Relaxed point defects in MgCuInTe3 (C222)

Each is one defect in a periodic cell, named by the atoms that it adds and removes. Nearby atoms may have rearranged, and its site needn't be the most stable one. Unless it was free, the lattice is the bulk crystal's, which may come from another functional.

Cu in place of one In atom (Cu9In7Mg8Te24, charge -2), relaxed in r2SCAN+rVV10:
48
Lattice="3.1369 9.4523 6.2703 3.1369 -9.4523 6.2703 12.5475 0 0" pbc="T T T"
Mg 0.067 0.054 0.072
Te 4.586 -1.65 1.482
Te 10.87 -1.65 1.458
Te 7.941 1.653 1.466
Te 1.551 1.768 1.579
In 6.274 -3.199 3.134
In 12.547 -3.167 3.132
Mg 3.056 0.07 3.081
In 6.275 3.2 3.134
Cu 12.558 3.202 3.129
Mg 9.496 0.076 3.184
Te 11.006 1.773 4.682
Te 14.228 -1.653 4.806
Te 7.964 -1.646 4.781
Te 4.608 1.649 4.797
Te 13.985 4.599 4.785
Te 4.707 -4.727 4.916
Te 11.003 -4.734 4.912
Te 7.86 4.735 4.89
Mg 12.485 0.054 6.19
Cu 9.463 3.168 6.2
Cu 15.626 3.243 6.211
Cu 12.598 6.205 6.222
Cu 6.232 -6.286 6.334
Cu 12.61 -6.204 6.321
Cu 15.635 -3.254 6.313
Cu 9.416 -3.209 6.277
Mg 6.281 -0.008 6.274
Cu 6.265 6.24 6.258
Mg 9.407 9.443 6.264
Te 4.68 4.716 7.626
Te 10.979 4.729 7.623
Te 7.826 -4.716 7.65
Te 4.617 -1.671 7.739
Te 10.901 -1.651 7.738
Te 14.213 1.644 7.73
Te 7.956 1.672 7.729
Te 14.25 -4.856 7.754
In 12.623 -3.269 9.315
Mg 9.412 -0.013 9.401
Mg 15.685 -0.017 9.403
In 6.27 3.195 9.408
In 12.556 3.196 9.399
In 6.196 -3.266 9.49
Te 7.923 -1.65 11.064
Te 14.204 -1.672 11.063
Te 17.159 1.644 11.074
Te 10.869 1.669 11.074

Cu in place of one In atom (Cu9In7Mg8Te24, charge -1, atomic moments summing to 0.8 μB), relaxed in r2SCAN+rVV10:
48
Lattice="3.1369 9.4523 6.2703 3.1369 -9.4523 6.2703 12.5475 0 0" pbc="T T T"
Mg 0.054 0.052 0.064
Te 10.871 -1.659 1.456
Te 4.583 -1.645 1.478
Te 7.949 1.668 1.466
Te 1.536 1.771 1.595
In 6.274 -3.18 3.133
In 12.546 -3.175 3.131
Mg 3.06 0.067 3.097
In 6.275 3.207 3.134
Cu 12.554 3.228 3.131
Mg 9.488 0.069 3.168
Te 11.017 1.768 4.665
Te 14.223 -1.661 4.805
Te 7.967 -1.646 4.784
Te 4.602 1.663 4.796
Te 13.989 4.594 4.793
Te 4.71 -4.735 4.913
Te 11 -4.737 4.916
Te 7.874 4.741 4.88
Mg 12.497 0.05 6.201
Cu 9.469 3.171 6.19
Cu 15.621 3.235 6.226
Cu 12.594 6.201 6.234
Cu 6.227 -6.282 6.343
Cu 12.618 -6.215 6.302
Cu 15.636 -3.253 6.299
Cu 9.41 -3.216 6.277
Mg 6.272 -0.006 6.266
Cu 6.274 6.235 6.261
Mg 9.417 9.448 6.272
Te 4.684 4.713 7.622
Te 10.979 4.717 7.626
Te 14.247 -4.86 7.742
Te 7.813 -4.71 7.662
Te 4.605 -1.675 7.737
Te 10.901 -1.659 7.732
Te 14.202 1.65 7.744
Te 7.974 1.66 7.708
In 12.635 -3.246 9.314
Mg 9.412 -0.024 9.402
Mg 15.685 -0.012 9.402
In 6.283 3.193 9.388
In 12.546 3.192 9.421
In 6.186 -3.242 9.493
Te 7.924 -1.658 11.074
Te 14.215 -1.676 11.067
Te 17.172 1.647 11.057
Te 10.851 1.657 11.096

Mg in place of one Te atom (Cu8In8Mg9Te23, charge +4), relaxed in r2SCAN+rVV10:
48
Lattice="3.1369 9.4523 6.2703 3.1369 -9.4523 6.2703 12.5475 0 0" pbc="T T T"
Te 4.62 -1.715 1.361
Te 7.987 1.643 1.481
Te 10.814 -1.753 1.621
In 6.566 -3.002 2.909
In 6.303 3.146 3.108
In 12.545 -3.303 3.192
Mg 9.379 0.018 3.191
Mg 3.471 -0.395 3.418
In 12.305 3.48 3.548
Te 4.709 -4.537 4.687
Te 4.549 1.692 4.757
Te 7.968 -1.663 4.873
Te 14.156 -1.727 4.852
Te 10.925 1.569 4.878
Te 7.857 4.658 4.904
Te 10.977 -4.778 4.972
Te 14.247 4.756 4.966
Cu 6.424 -5.929 5.866
Mg 15.333 8.866 5.92
Mg 6.188 -0.005 6.236
Cu 9.438 3.174 6.234
Mg 9.407 -9.374 6.288
Cu 12.57 -6.222 6.343
Cu 9.367 -3.296 6.295
Cu 15.648 -3.243 6.329
Cu 15.675 3.151 6.336
Cu 6.278 6.126 6.259
Cu 12.591 6.197 6.283
Mg 12.624 -0.023 6.397
Mg 3.416 -6.12 6.478
Te 7.803 -4.812 7.644
Te 7.956 1.601 7.628
Te 11.044 4.624 7.6
Te 4.674 4.708 7.617
Te 10.827 -1.691 7.7
Te 14.01 -4.638 7.78
Te 4.585 -1.672 7.778
Te 14.257 1.655 7.841
In 6.372 3.204 9.201
In 6.322 -3.191 9.345
Mg 9.382 -0.003 9.341
Mg 15.684 -0.019 9.45
In 12.554 3.16 9.479
In 12.368 -2.947 9.617
Te 8.043 -1.738 11.035
Te 10.806 1.615 11.059
Te 14.263 -1.631 11.174
Te 17.359 1.753 11.185

Mg in place of one Cu atom (Cu7In8Mg9Te24, charge +1), relaxed in r2SCAN+rVV10:
48
Lattice="3.1369 9.4523 6.2703 3.1369 -9.4523 6.2703 12.5475 0 0" pbc="T T T"
Te 4.618 -1.657 1.45
Te 7.968 1.661 1.439
Te 10.872 -1.658 1.464
Te 1.661 1.662 1.458
In 6.268 -3.181 3.13
Mg 3.102 -0.043 3.087
Mg 9.404 0.003 3.13
In 6.343 3.241 3.074
In 12.487 3.156 3.078
In 12.509 -3.152 3.169
Te 4.717 1.565 4.682
Te 7.965 -1.68 4.785
Te 14.222 -1.659 4.813
Te 10.871 1.657 4.801
Te 14.016 4.812 4.798
Te 4.723 -4.711 4.917
Te 10.986 -4.731 4.909
Te 7.862 4.722 4.899
Mg 12.496 -0.051 6.247
Cu 6.318 6.265 6.227
Mg 9.41 -9.436 6.269
Cu 6.266 -6.238 6.274
Cu 12.559 -6.238 6.255
Cu 3.137 -3.219 6.267
Cu 9.409 -3.227 6.263
Mg 6.327 -0.043 6.286
Cu 9.413 3.207 6.265
Mg 15.68 3.168 6.266
Cu 12.502 6.269 6.31
Mg 3.139 9.442 6.267
Te 7.837 -4.732 7.626
Te 14.097 -4.71 7.619
Te 10.96 4.723 7.636
Te 4.6 -1.654 7.716
Te 10.853 -1.685 7.746
Te 7.955 1.66 7.733
Te 4.802 4.809 7.734
Te 14.104 1.561 7.85
In 6.309 -3.151 9.361
In 12.552 -3.18 9.406
Mg 9.417 -0.003 9.403
Mg 15.723 -0.043 9.449
In 6.337 3.155 9.456
In 12.479 3.239 9.462
Te 7.948 -1.664 11.07
Te 14.202 -1.657 11.085
Te 10.851 1.656 11.091
Te 17.166 1.66 11.073

In in place of one Te atom (Cu8In9Mg8Te23, charge -2, atomic moments summing to 0.5 μB), relaxed in r2SCAN+rVV10:
48
Lattice="3.1369 9.4523 6.2703 3.1369 -9.4523 6.2703 12.5475 0 0" pbc="T T T"
Te 7.889 1.623 1.431
Te 4.583 -1.712 1.462
Te 10.9 -1.562 1.508
Te 1.609 1.655 1.464
In 12.54 -3.211 3.092
Mg 3.086 0.001 3.055
In 6.224 3.22 3.063
In 6.195 -3.236 3.211
Mg 9.38 0.049 3.164
In 12.773 3.466 3.341
Te 4.599 1.626 4.74
Te 7.927 -1.664 4.777
Te 14.208 -1.679 4.753
Te 10.858 1.652 4.77
Te 10.967 -4.74 4.852
Te 7.817 4.692 4.878
Te 4.683 -4.751 5.029
In 14.108 4.716 5.516
Cu 12.506 -6.275 6.232
Cu 9.404 -3.22 6.236
Mg 12.475 -0.036 6.183
Cu 9.393 3.169 6.24
Cu 6.235 6.236 6.214
Cu 6.305 -6.298 6.321
Cu 15.609 -3.2 6.318
Mg 6.25 -0.014 6.268
Cu 3.237 2.991 6.441
Cu 12.408 6.38 6.511
Te 14.08 -4.803 7.62
Te 7.823 -4.687 7.613
Te 4.724 4.676 7.635
Te 4.618 -1.67 7.709
Te 10.875 -1.686 7.722
Te 7.904 1.663 7.745
Te 10.885 4.719 7.672
Te 14.167 1.514 7.777
In 12.545 -3.266 9.354
Mg 15.721 -0.094 9.404
Mg 9.393 -0.02 9.377
In 12.539 3.177 9.361
In 6.291 3.213 9.468
In 6.007 -3.468 9.602
Te 7.953 -1.671 10.984
Te 10.871 1.647 11.031
Te 14.196 -1.719 11.066
Te 17.137 1.62 11.056
Mg 12.504 -0.05 12.505
Mg 6.354 -0.018 12.473

In in place of one Cu atom (Cu7In9Mg8Te24, charge +2), loosely relaxed in r2SCAN+rVV10:
48
Lattice="3.1369 9.4523 6.2703 3.1369 -9.4523 6.2703 12.5475 0 0" pbc="T T T"
Te 7.961 1.651 1.442
Te 4.61 -1.664 1.452
Te 10.866 -1.643 1.459
Te 1.67 1.669 1.452
In 6.372 3.278 3.048
In 6.266 -3.177 3.134
Mg 3.068 -0.06 3.07
Mg 9.396 0.007 3.14
In 12.464 3.116 3.056
In 12.462 -3.131 3.187
Te 4.73 1.554 4.672
Te 7.956 -1.674 4.789
Te 14.232 -1.681 4.808
Te 10.868 1.659 4.81
Te 13.996 4.836 4.786
Te 4.721 -4.713 4.913
Te 10.983 -4.736 4.931
Te 7.867 4.725 4.905
Mg 12.493 -0.072 6.207
Cu 6.319 6.272 6.206
Mg 9.411 -9.45 6.269
Cu 6.268 -6.243 6.254
Cu 12.555 -6.241 6.276
Cu 3.136 -3.235 6.267
Cu 9.41 -3.211 6.263
Mg 6.333 -0.066 6.326
Cu 9.413 3.208 6.265
In 15.681 3.185 6.268
Cu 12.497 6.277 6.329
Te 7.839 -4.736 7.602
Te 14.098 -4.712 7.624
Te 10.953 4.725 7.632
Te 4.592 -1.678 7.719
Te 10.863 -1.676 7.742
Te 7.957 1.661 7.723
Te 4.821 4.831 7.749
Te 14.091 1.552 7.863
In 6.357 -3.131 9.342
In 12.552 -3.177 9.401
Mg 9.426 0.005 9.394
Mg 15.759 -0.06 9.462
In 6.359 3.116 9.477
In 12.449 3.277 9.487
Te 14.21 -1.662 11.077
Te 7.954 -1.648 11.072
Te 10.861 1.647 11.091
Te 17.154 1.666 11.083
Mg 6.277 -0.001 12.539

In in place of one Cu atom (Cu7In9Mg8Te24, charge +1, atomic moments summing to 0.6 μB), relaxed in r2SCAN+rVV10:
48
Lattice="3.1369 9.4523 6.2703 3.1369 -9.4523 6.2703 12.5475 0 0" pbc="T T T"
Te 8.015 1.679 1.407
Te 10.884 -1.679 1.456
Te 4.658 -1.62 1.454
Te 1.631 1.651 1.479
In 6.381 3.23 3.048
In 12.443 3.164 3.042
In 6.273 -3.182 3.124
Mg 3.098 -0.046 3.089
Mg 9.406 -0.008 3.105
In 12.521 -3.133 3.186
Te 4.784 1.531 4.625
Te 13.949 4.863 4.711
Te 7.991 -1.697 4.768
Te 14.207 -1.621 4.835
Te 10.849 1.666 4.778
Te 4.743 -4.691 4.944
Te 10.984 -4.743 4.883
Te 7.877 4.721 4.884
Cu 12.588 -6.219 6.207
Cu 9.398 -3.267 6.249
Mg 12.406 -0.081 6.236
Cu 6.39 6.326 6.181
Mg 9.435 -9.403 6.262
Cu 6.227 -6.242 6.318
Cu 3.15 -3.179 6.254
Mg 6.368 -0.043 6.263
Cu 9.412 3.21 6.259
Cu 12.495 6.257 6.319
In 15.64 3.165 6.395
Te 7.835 -4.755 7.625
Te 14.095 -4.681 7.572
Te 10.96 4.708 7.638
Te 4.621 -1.622 7.691
Te 7.972 1.662 7.732
Te 10.802 -1.724 7.752
Te 4.957 4.936 7.82
Te 13.925 1.383 8.003
In 6.311 -3.143 9.331
In 12.559 -3.177 9.387
Mg 9.413 -0.011 9.411
Mg 15.741 -0.09 9.479
In 6.393 3.16 9.478
In 12.416 3.223 9.503
Te 17.182 1.667 11.042
Te 7.929 -1.671 11.065
Te 14.191 -1.678 11.105
Te 10.802 1.651 11.137
Mg 18.812 -0.011 12.532

In in place of one Mg atom (Cu20In21Mg19Te60, charge +1), relaxed in r2SCAN+rVV10:
120
Lattice="-3.1369 -9.4523 -12.5407 -3.1369 9.4523 -12.5407 12.5475 0 -12.5407" pbc="T T T"
Te 4.604 1.651 -32.812
Mg 6.276 -0.002 -31.334
Te 7.832 -4.729 -29.98
Te 4.603 -1.662 -29.88
Te 1.664 1.653 -29.878
Te 7.944 1.661 -29.878
In 6.275 -3.181 -28.208
Mg 3.136 0 -28.214
In 6.257 3.187 -28.224
Te -1.652 1.657 -26.552
Te 4.603 1.659 -26.55
Te 1.679 -1.668 -26.547
Te 7.947 -1.655 -26.548
Te 4.717 -4.737 -26.449
Te 7.84 4.711 -26.449
Cu 6.271 -6.241 -25.058
Cu 3.144 -3.22 -25.081
Mg 0.017 -0.002 -25.079
Mg 6.273 0.002 -25.082
Cu 3.145 3.215 -25.081
Cu 6.267 6.234 -25.106
Te 1.564 -4.726 -23.717
Te 7.833 -4.71 -23.717
Te 4.71 4.733 -23.709
Te -1.661 -1.662 -23.615
Te 4.599 -1.656 -23.619
Te -4.588 1.683 -23.582
Te 1.678 1.663 -23.612
Te 7.944 1.658 -23.615
Te 7.719 7.764 -23.586
Mg 6.241 -9.42 -21.928
In 3.132 -6.244 -21.941
In 9.363 -6.217 -21.916
In 0.009 -3.195 -21.94
In 6.256 -3.176 -21.941
Mg -3.109 -0.036 -21.926
Mg 3.141 0.005 -21.946
Mg 9.407 0.002 -21.947
In 0.011 3.195 -21.948
In 6.276 3.186 -21.949
In 9.453 6.223 -21.913
In 3.127 6.265 -21.948
Te -4.597 -1.663 -20.263
Te 1.67 -1.655 -20.282
Te 7.941 -1.659 -20.281
Te -1.672 1.666 -20.29
Te 4.608 1.663 -20.279
Te 4.811 7.785 -20.282
Te -1.562 -4.727 -20.174
Te 4.708 -4.725 -20.173
Te 1.572 4.726 -20.175
Te 7.837 4.725 -20.173
Cu 0.01 -6.247 -18.819
Cu 6.265 -6.246 -18.804
Cu -3.129 -3.221 -18.796
Cu 3.135 -3.205 -18.812
Cu 9.401 -3.22 -18.825
Mg -0.002 0.002 -18.814
Mg 6.274 0.003 -18.809
Cu -3.134 3.208 -18.807
Cu 3.138 3.209 -18.811
Cu 9.41 3.209 -18.815
Cu -0.001 6.242 -18.818
Cu 6.273 6.242 -18.805
Mg 3.136 9.448 -18.81
Te 1.565 -4.726 -17.448
Te 7.834 -4.726 -17.447
Te 10.868 -1.66 -17.358
Te -1.564 4.726 -17.447
Te 4.7 4.727 -17.446
Te -1.668 -1.66 -17.341
Te 4.6 -1.653 -17.343
Te 1.667 1.66 -17.346
Te 7.946 1.666 -17.335
Te 1.459 7.786 -17.339
Mg 0.029 -9.42 -15.692
In -3.088 -6.219 -15.704
In 3.144 -6.245 -15.682
In 0.017 -3.177 -15.68
In 6.26 -3.194 -15.683
Mg -3.134 0.002 -15.676
Mg 3.132 0.004 -15.676
Mg 9.379 -0.034 -15.696
In -0.001 3.184 -15.676
In 6.264 3.197 -15.675
In -3.182 6.224 -15.709
In 3.143 6.265 -15.673
Te 1.674 -1.657 -14.003
Te 7.929 -1.662 -14.009
Te -1.668 1.659 -14.009
Te 4.597 1.666 -14.012
Te 10.861 1.684 -14.04
Te -1.448 7.762 -14.035
Te -1.557 -4.712 -13.903
Te 4.709 -4.727 -13.904
Te 1.561 4.732 -13.913
Cu 0.01 -6.245 -12.563
Cu -3.135 -3.2 -12.54
Cu 3.13 -3.219 -12.54
Mg 0.002 0.003 -12.54
Mg 6.257 0.001 -12.542
Cu -3.137 3.201 -12.542
Cu 3.129 3.216 -12.542
Cu 0.002 6.229 -12.517
Te 1.558 -4.738 -11.172
Te -1.569 4.709 -11.173
Te -1.671 -1.653 -11.073
Te 4.594 -1.664 -11.075
Te 1.672 1.658 -11.073
Te 7.929 1.657 -11.071
In -0.002 -3.184 -9.413
Mg 3.137 0 -9.407
In 0.017 3.187 -9.399
Te 1.669 -1.663 -7.743
Te -1.669 1.663 -7.746
Te 4.612 1.655 -7.746
Te -1.557 -4.728 -7.638
Mg -0.004 -0.002 -6.288
Te 1.671 1.65 -4.811
In -0.001 -0.002 0

One Cu vacancy (Cu19In20Mg20Te60, charge -1), relaxed in r2SCAN+rVV10:
119
Lattice="-3.1369 -9.4523 -12.5407 -3.1369 9.4523 -12.5407 12.5475 0 -12.5407" pbc="T T T"
Te 4.608 1.654 -32.826
Mg 6.282 0.007 -31.34
Te 7.835 -4.72 -29.986
Te 4.604 -1.658 -29.882
Te 1.669 1.651 -29.877
Te 7.936 1.659 -29.868
In 6.287 -3.17 -28.208
Mg 3.149 0.003 -28.208
In 6.302 3.24 -28.184
Te 1.664 -1.659 -26.556
Te -1.67 1.654 -26.556
Te 4.619 1.656 -26.558
Te 4.712 -4.721 -26.451
Te 7.947 -1.631 -26.548
Te 7.912 4.655 -26.407
Cu 6.277 -6.244 -25.083
Cu 3.13 -3.211 -25.084
Mg -0.003 -0.004 -25.075
Cu 3.151 3.205 -25.084
Cu 6.315 6.197 -25.132
Mg 6.304 0.043 -25.025
Te 1.561 -4.73 -23.712
Te 7.838 -4.718 -23.713
Te 7.987 1.733 -23.664
Te 4.72 4.72 -23.715
Te -1.677 -1.666 -23.617
Te 4.598 -1.656 -23.62
Te -4.609 1.657 -23.607
Te 1.666 1.661 -23.61
Te 7.744 7.777 -23.614
Mg 9.353 0.054 -21.979
In 6.312 3.156 -21.969
In 3.15 6.25 -21.955
In 9.461 6.233 -21.975
Mg 6.289 9.437 -21.954
In 3.137 -6.258 -21.949
In 9.411 -6.248 -21.943
In -0.011 -3.192 -21.942
In 6.269 -3.175 -21.944
Mg -3.131 0 -21.941
Mg 3.142 0.007 -21.943
In -0.001 3.203 -21.943
Te -4.607 -1.65 -20.277
Te 1.667 -1.658 -20.284
Te 7.947 -1.652 -20.282
Te -1.667 1.668 -20.278
Te 4.604 1.672 -20.282
Te 4.805 7.796 -20.281
Te -1.568 -4.735 -20.177
Te 4.71 -4.729 -20.178
Te 1.57 4.738 -20.178
Te 7.846 4.737 -20.196
Cu 0.001 -6.251 -18.812
Cu 6.275 -6.252 -18.812
Cu -3.136 -3.207 -18.814
Cu 3.136 -3.211 -18.811
Cu 9.408 -3.209 -18.81
Mg 0.004 0.007 -18.806
Mg 6.269 0.006 -18.816
Cu -3.139 3.215 -18.792
Cu 3.139 3.222 -18.813
Cu 9.414 3.216 -18.833
Cu -0.008 6.244 -18.807
Cu 6.281 6.244 -18.818
Mg 3.137 9.449 -18.812
Te 1.564 -4.728 -17.443
Te 7.841 -4.736 -17.444
Te -1.571 4.735 -17.429
Te 4.705 4.737 -17.445
Te -1.675 -1.651 -17.341
Te 4.605 -1.657 -17.339
Te 10.878 -1.65 -17.348
Te 1.673 1.67 -17.343
Te 7.944 1.666 -17.348
Te 1.467 7.797 -17.343
In 3.139 -6.258 -15.675
In -3.135 -6.247 -15.681
In 0.003 -3.175 -15.677
In 6.283 -3.193 -15.68
Mg 3.132 0.007 -15.678
Mg 9.405 0 -15.682
In -0.035 3.156 -15.657
In 6.277 3.203 -15.682
In -3.187 6.234 -15.651
In 3.123 6.25 -15.669
Mg -0.015 9.437 -15.668
Mg -3.079 0.052 -15.642
Te 1.675 -1.656 -14.002
Te 7.951 -1.668 -14.007
Te -1.709 1.735 -13.961
Te 4.612 1.663 -14.015
Te 10.885 1.659 -14.018
Te -1.471 7.775 -14.009
Te -1.563 -4.718 -13.907
Te 4.713 -4.73 -13.909
Te 1.555 4.721 -13.908
Mg -0.029 0.045 -12.596
Cu 0 -6.245 -12.54
Cu -3.137 -3.191 -12.54
Cu 3.142 -3.211 -12.538
Mg 6.278 -0.005 -12.548
Cu 3.126 3.206 -12.54
Cu -0.04 6.198 -12.493
Mg -3.137 9.436 -12.541
Te 1.561 -4.72 -11.17
Te -1.636 4.654 -11.218
Te 4.609 -1.657 -11.067
Te -1.675 -1.628 -11.074
Te 1.658 1.657 -11.065
Te 7.946 1.653 -11.068
In -0.015 -3.169 -9.414
Mg 3.125 0.004 -9.414
In -0.028 3.241 -9.44
Te -1.659 1.662 -7.755
Te 1.669 -1.658 -7.741
Te 4.608 1.653 -7.746
Te -1.562 -4.721 -7.637
Mg -0.008 0.008 -6.282
Te 1.668 1.653 -4.797

Mg in place of one In atom (Cu20In19Mg21Te60, charge -1), relaxed in r2SCAN+rVV10:
120
Lattice="-3.1369 -9.4523 -12.5407 -3.1369 9.4523 -12.5407 12.5475 0 -12.5407" pbc="T T T"
Mg 3.166 0.03 -34.447
Te 4.631 1.68 -32.838
Mg 6.241 0.022 -31.377
Te 7.839 -4.727 -29.974
Te 4.606 -1.663 -29.881
Te 1.673 1.666 -29.881
Te 7.94 1.654 -29.887
In 6.267 -3.191 -28.208
Mg -3.135 0 -28.211
Mg 3.139 0.003 -28.221
In 6.276 3.198 -28.23
Te 1.673 -1.661 -26.551
Te 7.944 -1.656 -26.558
Te -1.667 1.663 -26.551
Te 4.609 1.663 -26.555
Te 7.842 4.726 -26.452
Te 4.707 -4.737 -26.445
Cu 6.281 -6.237 -25.07
Cu 3.14 -3.215 -25.078
Cu 9.385 -3.219 -25.072
Mg -6.238 0.025 -25.054
Mg 0 0.002 -25.082
Mg 6.27 -0.007 -25.084
Cu 3.136 3.21 -25.082
Cu 6.279 6.246 -25.074
Te 7.868 -4.767 -23.694
Te 1.573 -4.737 -23.706
Te 4.702 4.727 -23.71
Te -1.665 -1.661 -23.609
Te 4.605 -1.66 -23.608
Te -4.623 1.678 -23.595
Te 1.666 1.66 -23.607
Te 7.943 1.655 -23.611
Te 7.738 7.806 -23.611
In 6.312 -3.228 -21.988
Mg -3.165 0.029 -21.982
Mg 3.141 -0.002 -21.951
In -0.022 3.197 -21.952
In 3.16 -6.255 -21.937
Mg 9.414 -6.28 -21.946
In 0.003 -3.193 -21.949
Mg 9.409 -0.017 -21.944
In 6.278 3.196 -21.946
In 3.131 6.261 -21.938
In 9.411 6.283 -21.946
Te -4.6 -1.65 -20.278
Te 1.672 -1.659 -20.281
Te 7.94 -1.67 -20.279
Te -1.672 1.652 -20.283
Te 4.609 1.658 -20.281
Te 4.801 7.793 -20.281
Te -1.566 -4.728 -20.176
Te 4.719 -4.714 -20.179
Te 1.561 4.718 -20.181
Te 7.85 4.729 -20.18
Mg 3.139 -9.447 -18.806
Cu 0.002 -6.245 -18.808
Cu 6.287 -6.25 -18.826
Cu -3.144 -3.209 -18.812
Cu 3.142 -3.21 -18.811
Cu 9.437 -3.215 -18.817
Mg -0.003 0.001 -18.82
Mg 6.282 -0.01 -18.818
Cu -3.143 3.214 -18.817
Cu 3.131 3.204 -18.813
Cu 9.414 3.207 -18.808
Cu -0.009 6.238 -18.813
Cu 6.271 6.242 -18.812
Te 7.843 -4.721 -17.453
Te 1.568 -4.725 -17.442
Te -1.571 4.717 -17.441
Te 4.696 4.723 -17.448
Te -1.67 -1.657 -17.346
Te 4.607 -1.656 -17.337
Te 10.877 -1.652 -17.333
Te 1.666 1.653 -17.337
Te 7.942 1.654 -17.339
Te 1.464 7.79 -17.344
In -3.136 -6.254 -15.66
In 3.139 -6.266 -15.676
In -0.009 -3.198 -15.673
In 6.284 -3.196 -15.675
Mg -3.146 0.005 -15.682
Mg 3.135 -0.004 -15.672
Mg 9.422 0.007 -15.666
In 0.002 3.202 -15.671
In 6.275 3.202 -15.679
In -3.134 6.262 -15.68
In 3.137 6.265 -15.676
Te 1.666 -1.661 -14.008
Te 7.945 -1.656 -14.004
Te -1.665 1.655 -14.011
Te 4.61 1.655 -14.014
Te 10.883 1.658 -14.003
Te -1.469 7.789 -14.01
Te -1.567 -4.723 -13.894
Te 4.706 -4.722 -13.909
Te 1.58 4.725 -13.902
Cu -0.004 -6.253 -12.528
Cu 3.133 -3.212 -12.535
Mg -0.011 -0.014 -12.53
Mg 6.278 0.003 -12.53
Cu -3.137 3.209 -12.544
Cu 3.142 3.202 -12.537
Cu 0.003 6.243 -12.54
Te 1.554 -4.714 -11.169
Te -1.573 4.73 -11.173
Te -1.671 -1.671 -11.067
Te 4.603 -1.658 -11.069
Te 7.947 1.65 -11.065
Te 1.663 1.655 -11.071
In -0.04 -3.228 -9.361
Mg 3.131 -0.003 -9.401
In -0.003 3.198 -9.405
Te -1.593 -4.765 -7.652
Te 1.666 -1.66 -7.745
Te -1.666 1.655 -7.742
Te 4.608 1.66 -7.746
Mg 0.005 -0.006 -6.266
Te 1.667 1.659 -4.793
